Relaxed point defects in HfNb5C6 (C2/m)

Each is one defect in a periodic cell, named by the atoms that it adds and removes. Nearby atoms may have rearranged, and its site needn't be the most stable one. Unless it was free, the lattice is the bulk crystal's, which may come from another functional.

One interstitial C atom (C37Hf6Nb30), relaxed in r2SCAN with the lattice free:
73
Lattice="6.4245 4.8338 5.1766 6.4245 -4.8338 5.1766 3.7279 0 -10.3812" pbc="T T T"
Nb 5.563 -0.004 -7.788
C 6.474 -1.622 -6.498
C 3.745 -0.004 -6.484
C 6.474 1.615 -6.498
Nb 7.397 -3.224 -5.182
Hf 7.388 -0.004 -5.19
Nb 7.397 3.217 -5.182
C 11.072 -3.219 -3.892
C 8.328 -1.614 -3.888
C 5.53 -0.004 -3.91
C 11.065 -0.004 -3.909
C 8.328 1.607 -3.888
C 11.072 3.212 -3.892
Nb 9.25 -3.223 -2.618
Nb 6.488 -1.626 -2.601
Nb 12.014 -1.617 -2.619
Nb 3.695 -0.004 -2.602
Nb 9.247 -0.004 -2.599
Nb 6.488 1.619 -2.601
Nb 12.014 1.61 -2.619
Nb 9.25 3.215 -2.618
C 7.459 -3.074 -1.359
C 7.459 3.067 -1.359
C 4.585 -1.555 -1.348
C 10.151 -1.611 -1.328
C 1.831 -0.004 -1.332
C 7.406 -0.004 -1.319
C 12.923 -0.004 -1.318
C 4.585 1.548 -1.348
C 10.151 1.604 -1.328
Nb 11.057 -3.209 -0.027
Nb 2.727 -1.573 -0.022
Nb 8.322 -1.598 -0.011
Hf 5.541 -0.004 -0.017
Hf 11.084 -0.004 0.005
Nb 2.727 1.566 -0.022
Nb 8.322 1.59 -0.011
Nb 11.057 3.202 -0.027
Nb 5.419 -2.915 0.077
Nb 5.419 2.908 0.077
C 9.218 -3.215 1.284
C 6.465 -1.557 1.344
C 11.994 -1.621 1.307
C 3.66 -0.004 1.306
C 9.235 -0.004 1.31
C 14.732 -0.004 1.276
C 6.465 1.55 1.344
C 11.994 1.614 1.307
C 9.218 3.208 1.283
Nb 7.379 -3.217 2.572
Nb 4.588 -1.584 2.623
Nb 10.14 -1.633 2.571
Nb 7.363 -0.004 2.575
Nb 12.954 -0.004 2.615
Nb 4.588 1.577 2.623
Nb 10.14 1.626 2.571
Nb 7.379 3.21 2.572
C 5.506 -3.224 3.854
C 8.285 -1.633 3.86
C 5.526 -0.004 3.905
C 8.285 1.626 3.86
C 5.506 3.217 3.854
C 11.155 -0.004 4.038
C 12.428 -0.004 4.789
Hf 14.724 -0.004 5.104
Nb 6.422 -1.625 5.165
Hf 9.167 -0.004 5.182
Nb 6.422 1.617 5.165
Hf 6.423 4.83 5.165
C 12.734 -0.004 6.269
C 10.087 -1.649 6.493
C 10.087 1.642 6.493
Nb 11.016 -0.004 7.811
